AgHI2 (I4/mcm)

AgHI2 was built from KHI2 (I4/mcm; itself a constructed crystal) by replacing K by Ag.

The geometry is from r2SCAN (our DFT code, 500 eV cutoff) under symmetry constraints. Single-point runs followed with the hybrid HSE06 (VASP). Values from PBEsol (our DFT code) follow a separate relaxation.

Computing times, on virtual CPUs of a shared Intel Xeon server
Method | k-points | One run
r2SCAN (our DFT code) | 5×5×5 | 94 s on 1 CPU
PBEsol (our DFT code) | 5×5×5 | 74 s on 1 CPU
r2SCAN+D4 (our DFT code) | 5×5×5 | 60 s on 1 CPU
DD-r2SCANH (our DFT code) | 3×3×3 | 2.1 min on 2 CPUs
HSE06 (VASP) | 3×3×3 | not given
One run is the wall time to compute the 8-atom cell from scratch, at fixed geometry with those k-points, plus any analysis of its bands, orbitals and charges, which differs between methods. One run of DD-r2SCANH (our DFT code) leaves out the run for its permittivity.

A machine-learned potential finds that this structure, once disturbed, distorts and gains at least 158 meV per atom. Spin-orbit coupling is left out of the properties listed below, though the crystal holds I. The formation energy's elemental references include the I2 molecule.

The crystal is tetragonal (I4/mcm). Its primitive cell in POSCAR format:
AgHI2
1.0
3.7798 -3.7798 3.6796
-3.7798 3.7798 3.6796
-3.7798 -3.7798 -3.6796
H Ag I
2 2 4
Direct
0 0.5 0.5
0.5 0 0.5
0.75 0.75 0
0.25 0.25 0
0.1777 0.6777 0.8555
0.8223 0.3223 0.1445
0.6777 0.8223 0.5
0.3223 0.1777 0.5

Property | r2SCAN | HSE06 | PBEsol
Band gap (eV) | 1.54 | 2.01 | 0.84
Formation energy (eV/atom) | −0.112 | n/a | −0.100
Volume per atom (Å³) | 26.28 | n/a | 24.40
Harmonic-mean electron mass (m_e) | 0.192 | n/a | n/a
Long-wavelength refractive index | 2.44 | n/a | n/a

In r2SCAN the gap is indirect; the valence edge is mainly I p; the conduction edge is mainly Ag s. The hybrid DD-r2SCANH in our DFT code disagrees on the band gap, giving 2.57 eV.

At 0 K, r2SCAN finds it unstable, with imaginary vibration at the zone centre (down to 51i cm⁻¹).